Relaxed point defects in PAs3B4 (Pmc21)

Each is one defect in a periodic cell, named by the atoms that it adds and removes. Nearby atoms may have rearranged, and its site needn't be the most stable one. Unless it was free, the lattice is the bulk crystal's, which may come from another functional.

B in place of one P atom (As120B161P39, charge -2), relaxed in r2SCAN:
320
Lattice="-6.6573 11.5275 -10.9515 -6.6573 11.5275 10.9515 13.3145 5.7637 -10.9515" pbc="T T T"
B 4.947 18.212 -19.814
B 3.332 17.275 -17.196
B 5.056 14.388 -17.089
B 8.256 14.397 -17.096
P 6.663 13.457 -16.431
As 1.668 16.342 -16.426
As 5.003 16.347 -16.432
As 3.334 19.194 -16.427
B -0.004 13.46 -14.43
B 6.657 13.462 -14.434
B 0.001 19.223 -14.429
B 8.387 10.598 -14.347
B 3.327 13.374 -14.328
B 1.728 16.359 -14.344
B 4.929 16.361 -14.35
B 3.329 19.137 -14.329
B 1.73 22.126 -14.344
As 11.649 8.643 -13.675
P 3.325 11.527 -13.679
As 6.657 11.528 -13.678
As -1.671 14.403 -13.67
As 1.664 14.405 -13.675
As 4.99 14.408 -13.679
As -0.001 17.287 -13.675
P 3.33 17.289 -13.681
As 1.669 20.171 -13.677
As 4.992 20.17 -13.679
B -3.329 11.542 -11.731
B 3.322 11.542 -11.718
B -3.328 17.296 -11.718
B 3.328 17.304 -11.72
B 8.262 8.67 -11.612
B -0.018 11.466 -11.604
B 6.656 11.461 -11.611
B -1.607 14.415 -11.605
B 1.597 14.43 -11.609
B 5.053 14.433 -11.613
B 8.259 14.433 -11.62
B -0.002 17.218 -11.607
B 6.656 17.225 -11.617
B -1.6 20.195 -11.611
B 1.603 20.198 -11.611
B 0.006 22.993 -11.607
B 1.616 25.975 -11.605
P 6.658 9.604 -10.951
As 4.989 12.474 -10.95
As 8.323 12.476 -10.955
P 6.657 15.369 -10.955
As 1.662 18.238 -10.951
As 4.993 18.241 -10.954
P 0.001 21.135 -10.95
As 11.663 6.709 -10.945
P -0.009 9.61 -10.944
As 3.324 9.624 -10.947
As 9.991 9.623 -10.949
As -4.969 12.463 -10.91
As -1.687 12.463 -10.911
As 1.652 12.472 -10.945
As -3.328 15.378 -10.941
P -0.009 15.359 -10.946
As 3.324 15.386 -10.949
As -1.666 18.236 -10.949
As 3.329 21.157 -10.948
As -1.662 24.007 -10.949
As 1.669 24.017 -10.946
P 0.009 26.901 -10.944
B 6.659 9.593 -8.954
B 6.656 15.358 -8.956
B -0.001 21.128 -8.952
B 4.928 6.694 -8.869
B 8.39 6.692 -8.869
B -0.01 9.6 -8.946
B 3.325 9.681 -8.85
B 9.993 9.678 -8.851
B 1.711 12.448 -8.862
B 4.925 12.456 -8.868
B 8.388 12.458 -8.871
B -6.638 15.345 -8.949
B -0.018 15.345 -8.948
B 3.323 15.443 -8.851
B -4.927 18.219 -8.869
B -1.73 18.22 -8.866
B 1.725 18.222 -8.868
B 4.926 18.224 -8.871
B -3.329 21.209 -8.852
B 3.327 21.217 -8.851
B -1.728 23.99 -8.866
B 1.73 24.01 -8.862
B 0.009 26.891 -8.945
B -3.329 9.848 -8.789
B -4.786 12.378 -8.811
B -1.872 12.378 -8.812
B -3.328 15.437 -8.842
As 6.658 5.766 -8.202
P 9.995 5.766 -8.205
As 4.987 8.649 -8.202
As 8.329 8.647 -8.203
As -4.955 8.687 -8.207
As -1.703 8.686 -8.209
As 1.657 8.655 -8.204
As -6.609 11.541 -8.209
B -3.328 11.528 -8.202
As -0.048 11.541 -8.209
P 3.32 11.53 -8.205
As 6.657 11.53 -8.202
As -8.315 14.406 -8.205
As -4.972 14.365 -8.211
As -1.684 14.365 -8.21
As 1.658 14.406 -8.203
As 4.987 14.411 -8.202
As -6.653 17.284 -8.203
P -3.329 17.284 -8.205
As -0.003 17.284 -8.201
P 3.326 17.292 -8.205
As -4.99 20.174 -8.203
As -1.667 20.176 -8.202
As 1.667 20.178 -8.202
P -3.328 23.058 -8.205
As 0.006 23.067 -8.203
As -1.658 25.946 -8.203
B -3.328 11.513 -6.416
B 3.329 5.75 -6.245
B 3.327 11.512 -6.244
B 9.989 11.514 -6.245
B -3.328 17.277 -6.245
B 3.328 17.278 -6.244
B -3.329 23.043 -6.244
B 3.33 23.049 -6.245
B 0.002 5.834 -6.137
B 6.659 5.829 -6.134
B -1.599 8.633 -6.146
B 1.601 8.624 -6.138
B 5.056 8.621 -6.137
B 8.262 8.62 -6.137
B -6.648 11.588 -6.143
B -0.008 11.589 -6.143
B 6.659 11.594 -6.135
B -8.253 14.383 -6.139
B -5.044 14.381 -6.146
B -1.612 14.381 -6.145
B 1.597 14.382 -6.138
B 5.055 14.385 -6.136
B 8.26 14.386 -6.138
B -6.653 17.357 -6.136
B -0.002 17.357 -6.134
B -5.056 20.15 -6.137
B -1.603 20.15 -6.136
B 1.602 20.152 -6.136
B -6.659 23.122 -6.138
B 0 23.126 -6.135
B -5.055 25.912 -6.137
As 1.663 4.816 -5.476
As 4.993 4.815 -5.475
As -3.329 7.679 -5.482
P -0.005 7.693 -5.481
As 3.326 7.669 -5.475
P 6.658 7.686 -5.476
As -4.959 10.598 -5.509
As -1.697 10.597 -5.51
As 1.656 10.584 -5.481
As 4.993 10.579 -5.476
As 8.324 10.579 -5.475
P -6.648 13.446 -5.485
As -3.328 13.392 -5.508
P -0.009 13.446 -5.484
As 3.326 13.43 -5.475
P 6.658 13.451 -5.475
As -8.318 16.341 -5.478
As -4.991 16.334 -5.481
As -1.666 16.334 -5.481
As 1.664 16.34 -5.476
As 4.994 16.343 -5.474
P -6.658 19.213 -5.477
As -3.33 19.193 -5.475
P 0 19.214 -5.477
As 3.33 19.196 -5.474
As -4.994 22.108 -5.476
As -1.663 22.108 -5.478
As 1.667 22.111 -5.478
P -6.659 24.977 -5.476
As -3.326 24.96 -5.474
B -0.001 7.697 -3.483
B -6.657 13.461 -3.487
B -0.002 13.461 -3.486
B 6.661 13.464 -3.477
B -6.663 19.227 -3.479
B 0 19.225 -3.479
B -1.729 4.832 -3.395
B 1.729 4.829 -3.394
B 4.928 4.829 -3.393
B -3.329 7.611 -3.384
B 3.328 7.608 -3.377
B -4.926 10.599 -3.417
B -1.731 10.599 -3.418
B 1.729 10.597 -3.398
B 4.931 10.598 -3.393
B -3.33 13.372 -3.401
B 3.33 13.375 -3.377
B -8.387 16.361 -3.395
B -4.93 16.362 -3.399
B -1.73 16.361 -3.398
B 1.731 16.361 -3.394
B 4.934 16.363 -3.392
B -9.987 19.141 -3.374
B -3.332 19.139 -3.378
B 3.33 19.138 -3.376
B -8.39 22.126 -3.397
B -4.934 22.127 -3.393
B -1.73 22.126 -3.394
As 1.67 2.876 -2.719
P -3.328 5.766 -2.731
As 0 5.762 -2.727
P 3.328 5.76 -2.727
As -4.988 8.649 -2.735
As -1.669 8.649 -2.736
As 1.666 8.644 -2.728
As 4.99 8.642 -2.725
As -6.652 11.524 -2.735
P -3.329 11.527 -2.74
As -0.005 11.524 -2.736
P 3.329 11.526 -2.729
As 6.66 11.528 -2.723
As -4.987 14.405 -2.736
As -1.674 14.404 -2.736
As 1.666 14.405 -2.728
As 4.992 14.408 -2.723
P -9.985 17.293 -2.726
As -6.659 17.29 -2.727
P -3.33 17.29 -2.731
As -0.001 17.288 -2.727
P 3.331 17.29 -2.727
As -11.645 20.176 -2.717
As -8.328 20.176 -2.718
As -4.994 20.172 -2.725
As -1.669 20.171 -2.726
As 1.669 20.172 -2.727
P -9.986 23.055 -2.726
As -6.664 23.054 -2.719
B -3.327 5.776 -0.77
B -3.329 11.541 -0.779
B 3.332 11.542 -0.769
B -9.985 17.311 -0.765
B -3.331 17.307 -0.77
B 3.337 17.307 -0.766
B -1.596 2.902 -0.658
B 1.608 2.887 -0.655
B 0.002 5.689 -0.659
B -1.602 8.668 -0.668
B 1.603 8.667 -0.663
B 0 11.46 -0.667
B -8.261 14.436 -0.662
B -5.057 14.435 -0.669
B -1.602 14.433 -0.668
B 1.605 14.434 -0.663
B 5.063 14.438 -0.657
B -6.663 17.23 -0.659
B 0.001 17.225 -0.66
B 6.676 17.229 -0.651
B -8.274 20.211 -0.654
B -5.064 20.202 -0.659
B -1.604 20.198 -0.66
P 0.01 3.832 0.004
As -1.66 6.71 -0.002
As 1.666 6.708 0
As -3.328 9.624 -0.003
P 0 9.604 -0.004
As 3.329 9.623 0.003
As -4.993 12.477 -0.006
As -1.665 12.475 -0.005
As 1.664 12.476 -0.003
P -6.658 15.372 -0.003
As -3.33 15.388 -0.002
P 0.001 15.368 -0.002
As 3.333 15.389 0.003
As -4.996 18.244 0
As -1.665 18.239 0.001
As 1.668 18.239 0
As -8.324 18.253 0.005
As -9.986 21.18 0.045
B -0.001 9.594 1.994
B -6.659 15.364 1.995
B 0.001 15.357 1.996
B -1.724 6.691 2.08
B -3.329 9.68 2.094
B -4.931 12.46 2.077
B -1.73 12.459 2.077
B 1.728 12.458 2.08
B -3.329 15.446 2.096
B 3.333 15.445 2.101
B -8.389 18.245 2.088
B -4.931 18.226 2.083
P -3.326 5.763 2.746
As -4.99 8.648 2.749
As -1.668 8.645 2.747
As -6.66 11.531 2.749
P -3.331 11.528 2.743
As -0.002 11.529 2.747
As -8.327 14.416 2.749
As -4.993 14.415 2.747
As -1.669 14.412 2.747
As 1.671 14.412 2.749
P -9.987 17.305 2.746
As -6.664 17.303 2.747
P -3.332 17.294 2.746
B -3.329 11.514 4.703
B -1.603 8.621 4.812
B -6.657 11.595 4.815
B -8.258 14.388 4.814
B -5.054 14.386 4.812
B -1.603 14.385 4.812
As -3.329 7.666 5.481
As -4.993 10.579 5.477
As -1.665 10.578 5.474
As -3.329 13.43 5.476
P -6.656 13.451 5.476
As -8.322 16.347 5.474
B -6.655 13.46 7.474
B -4.927 10.599 7.556
B -3.33 13.372 7.571
As -6.652 11.528 8.235

B in place of one As atom (As119B161P40, charge -2), relaxed in r2SCAN:
320
Lattice="-6.6573 11.5275 -10.9515 -6.6573 11.5275 10.9515 13.3145 5.7637 -10.9515" pbc="T T T"
B 4.936 18.226 -19.806
B 3.329 17.278 -17.195
B 5.054 14.39 -17.089
B 8.26 14.394 -17.089
P 6.658 13.455 -16.43
As 1.667 16.343 -16.427
As 5 16.349 -16.433
As 3.338 19.197 -16.43
B -0.007 13.463 -14.428
B 6.657 13.462 -14.432
B 4.929 16.362 -14.351
B 0 19.223 -14.43
B 8.389 10.598 -14.345
B 3.326 13.375 -14.328
B 1.727 16.361 -14.344
B 3.33 19.137 -14.333
B 1.73 22.124 -14.346
P 3.327 11.527 -13.68
As 6.658 11.526 -13.678
As -1.676 14.408 -13.667
As 1.663 14.407 -13.675
As 4.989 14.41 -13.68
As -0.003 17.288 -13.674
P 3.329 17.29 -13.682
As 1.67 20.17 -13.679
B 3.326 11.542 -11.719
B -3.343 11.559 -11.708
B -3.336 17.281 -11.708
B 3.326 17.304 -11.722
B 8.27 8.671 -11.61
B -0.009 11.465 -11.608
B 6.66 11.46 -11.61
B -1.625 14.439 -11.601
B 1.592 14.434 -11.608
B 5.053 14.433 -11.613
B 8.261 14.431 -11.616
B -0.007 17.22 -11.607
B 6.657 17.225 -11.621
B -1.604 20.188 -11.608
B 1.601 20.195 -11.613
B 0 22.987 -11.608
B 1.603 25.967 -11.61
P -0.003 9.608 -10.951
P 6.663 9.603 -10.951
As 4.994 12.475 -10.951
As 8.328 12.473 -10.952
P 6.658 15.368 -10.956
As 1.659 18.236 -10.952
As 4.993 18.24 -10.957
P -0.002 21.129 -10.95
As 3.329 21.151 -10.954
As 1.665 24.008 -10.952
As 11.66 6.716 -10.937
As 3.329 9.623 -10.949
As 10.003 9.619 -10.943
As -4.988 12.513 -10.897
As -1.672 12.482 -10.94
As 1.659 12.476 -10.949
As -3.36 15.37 -10.896
P -0.016 15.364 -10.944
As 3.323 15.386 -10.949
As -1.676 18.227 -10.944
As -1.663 24.007 -10.949
P 0.006 26.911 -10.946
B -0.002 9.598 -8.953
B 6.667 9.591 -8.953
B 6.657 15.356 -8.957
B -0.007 21.116 -8.952
B 4.928 6.693 -8.871
B 8.39 6.693 -8.867
B 3.33 9.681 -8.852
B -1.737 12.467 -8.857
B 1.724 12.456 -8.866
B 4.93 12.456 -8.868
B 8.395 12.452 -8.869
B -6.456 15.239 -8.87
B -0.033 15.348 -8.946
B 3.32 15.442 -8.851
B -4.932 18.211 -8.857
B -1.757 18.191 -8.863
B 1.72 18.218 -8.868
B 4.926 18.22 -8.873
B 3.327 21.21 -8.856
B -1.729 23.993 -8.866
B 1.727 23.993 -8.869
B 0.007 26.918 -8.948
B -3.341 9.719 -8.847
B 10.019 9.67 -8.847
B -4.928 12.694 -8.782
B -3.533 15.328 -8.764
B -3.331 21.206 -8.849
As 6.659 5.766 -8.202
P 9.994 5.769 -8.203
As 1.665 8.649 -8.203
As 4.993 8.647 -8.202
As 8.344 8.648 -8.202
As -4.991 8.663 -8.203
As -1.68 8.664 -8.204
As -0.011 11.535 -8.202
P 3.327 11.529 -8.204
As 6.662 11.528 -8.202
As -6.62 11.583 -8.209
P -3.366 11.586 -8.207
As -8.259 14.418 -8.21
B -4.99 14.411 -8.203
As -1.736 14.422 -8.205
As 1.649 14.411 -8.202
As 4.987 14.411 -8.202
As -6.633 17.23 -8.205
P -3.361 17.231 -8.206
As -0.013 17.285 -8.203
P 3.324 17.291 -8.205
As -4.991 20.164 -8.202
As -1.677 20.157 -8.202
As 1.665 20.173 -8.203
As 4.988 20.176 -8.204
P -3.328 23.056 -8.204
As -0.002 23.058 -8.202
As -1.658 25.953 -8.203
B -5.057 14.383 -6.385
B -3.324 11.527 -6.251
B -3.342 17.272 -6.25
B 3.328 5.749 -6.247
B 3.33 11.512 -6.244
B 9.993 11.509 -6.246
B 3.328 17.277 -6.243
B -3.329 23.043 -6.244
B 3.33 23.042 -6.245
B 0 5.831 -6.138
B 6.657 5.828 -6.134
B -1.602 8.625 -6.138
B 1.603 8.62 -6.137
B 5.056 8.62 -6.136
B 8.265 8.618 -6.137
B -6.66 11.604 -6.146
B 0 11.594 -6.136
B 6.661 11.593 -6.134
B -8.252 14.377 -6.15
B -1.61 14.375 -6.146
B 1.599 14.383 -6.137
B 5.056 14.385 -6.136
B 8.262 14.385 -6.136
B -6.644 17.357 -6.144
B -0.006 17.354 -6.135
B -5.055 20.148 -6.138
B -1.606 20.146 -6.137
B 1.601 20.148 -6.136
B -6.659 23.122 -6.134
B 0 23.124 -6.135
B -5.057 25.913 -6.136
As 1.664 4.815 -5.477
As 4.991 4.814 -5.474
As -3.331 7.67 -5.475
P -0.002 7.686 -5.476
As 3.328 7.665 -5.472
P 6.66 7.686 -5.477
As -4.992 10.592 -5.486
As -1.67 10.584 -5.481
As 1.663 10.579 -5.477
As 4.995 10.578 -5.476
As 8.327 10.577 -5.477
As 3.328 13.431 -5.474
P 6.659 13.45 -5.475
P -6.623 13.47 -5.529
As -3.364 13.454 -5.521
P -0.007 13.451 -5.48
As -8.31 16.337 -5.488
As -4.996 16.296 -5.526
As -1.674 16.335 -5.486
As 1.662 16.341 -5.475
As 4.994 16.344 -5.473
P -6.655 19.207 -5.48
As -3.332 19.185 -5.479
P -0.002 19.211 -5.477
As 3.33 19.195 -5.47
As -4.993 22.105 -5.477
As -1.664 22.105 -5.478
As 1.665 22.107 -5.476
P -6.66 24.978 -5.475
As -3.328 24.96 -5.475
B 0 7.691 -3.477
B -6.648 13.467 -3.518
B -0.001 13.46 -3.483
B 6.658 13.462 -3.477
B -6.659 19.225 -3.483
B 0.003 19.225 -3.479
B -1.725 4.831 -3.39
B 1.728 4.83 -3.397
B 4.925 4.832 -3.391
B -3.328 7.609 -3.377
B 3.328 7.604 -3.373
B -4.928 10.598 -3.404
B -1.729 10.595 -3.399
B 1.729 10.594 -3.394
B 4.929 10.595 -3.392
B -3.334 13.376 -3.41
B 3.33 13.374 -3.376
B -8.386 16.361 -3.405
B -4.929 16.354 -3.429
B -1.729 16.361 -3.403
B 1.732 16.362 -3.393
B 4.935 16.365 -3.389
B -9.987 19.138 -3.377
B -3.33 19.137 -3.382
B 3.335 19.14 -3.372
B -8.391 22.127 -3.392
B -4.932 22.126 -3.395
B -1.729 22.124 -3.395
As -1.658 2.88 -2.712
As 1.668 2.88 -2.727
P -3.324 5.762 -2.726
As 0.004 5.755 -2.714
P 3.325 5.756 -2.718
As -4.988 8.646 -2.73
As -1.666 8.642 -2.725
As 1.667 8.64 -2.722
As 4.989 8.639 -2.723
As -6.655 11.535 -2.741
P -3.329 11.532 -2.741
As -0.001 11.524 -2.728
P 3.329 11.526 -2.727
As 6.658 11.525 -2.725
As -8.317 14.404 -2.742
As -4.988 14.408 -2.745
As -1.674 14.404 -2.74
As 1.666 14.406 -2.727
As 4.992 14.409 -2.723
P -9.983 17.289 -2.732
As -6.653 17.285 -2.74
P -3.334 17.286 -2.742
As -0.001 17.287 -2.728
P 3.332 17.292 -2.724
As -11.646 20.174 -2.723
As -8.326 20.172 -2.726
As -4.991 20.17 -2.728
As -1.668 20.169 -2.728
As 1.671 20.172 -2.724
P -9.989 23.06 -2.719
As -6.661 23.055 -2.724
B -3.321 5.772 -0.765
B -3.328 11.54 -0.778
B 3.331 11.539 -0.766
B -9.986 17.306 -0.771
B -3.33 17.303 -0.779
B 3.338 17.309 -0.764
B 1.607 2.904 -0.681
B -1.599 8.66 -0.659
B 1.603 8.66 -0.657
B 0 11.456 -0.661
B -8.258 14.432 -0.672
B -5.055 14.432 -0.676
B -1.603 14.432 -0.671
B 1.606 14.434 -0.661
B 5.062 14.439 -0.656
B -6.658 17.224 -0.669
B 0.003 17.225 -0.661
B -8.266 20.203 -0.66
B -5.058 20.199 -0.663
B -1.6 20.196 -0.662
B -1.577 2.909 -0.643
B 0.009 5.674 -0.643
B 6.675 17.242 -0.644
P 0.038 3.819 0.048
As -1.652 6.7 0.007
As 1.665 6.703 0.011
As -3.325 9.621 -0.001
P 0.002 9.6 0.001
As 3.328 9.62 0.005
As -4.993 12.477 -0.009
As -1.664 12.475 -0.004
As 1.664 12.474 0
P -6.656 15.368 -0.009
As -3.331 15.386 -0.006
P 0 15.367 -0.004
As 3.332 15.391 0.005
As -8.321 18.243 -0.004
As -4.994 18.24 -0.006
As -1.665 18.237 -0.003
As 1.669 18.239 0.001
As -9.99 21.167 0.008
B 0.002 9.59 1.999
B -6.66 15.36 1.99
B 0 15.357 1.995
B -1.705 6.67 2.089
B -3.323 9.675 2.097
B -4.929 12.455 2.075
B -1.729 12.457 2.079
B 1.728 12.457 2.083
B -3.329 15.445 2.092
B 3.33 15.448 2.102
B -8.39 18.231 2.08
B -4.93 18.222 2.078
P -3.316 5.756 2.746
As -4.988 8.644 2.749
As -1.661 8.631 2.748
As -6.659 11.528 2.748
P -3.328 11.524 2.744
As -0.002 11.526 2.75
As -4.991 14.412 2.743
As -1.669 14.412 2.747
As 1.669 14.412 2.749
P -9.988 17.296 2.745
As -6.661 17.297 2.747
P -3.33 17.292 2.745
B -3.328 11.513 4.705
B -1.599 8.619 4.814
B -6.656 11.594 4.815
B -8.259 14.385 4.812
B -5.055 14.385 4.809
B -1.604 14.385 4.812
As -3.326 7.663 5.477
As -4.992 10.579 5.479
As -1.666 10.576 5.475
As -3.329 13.43 5.476
P -6.657 13.45 5.475
As -8.32 16.342 5.477
B -6.654 13.463 7.47
B -4.929 10.601 7.562
B -3.332 13.375 7.57
As -6.652 11.534 8.239
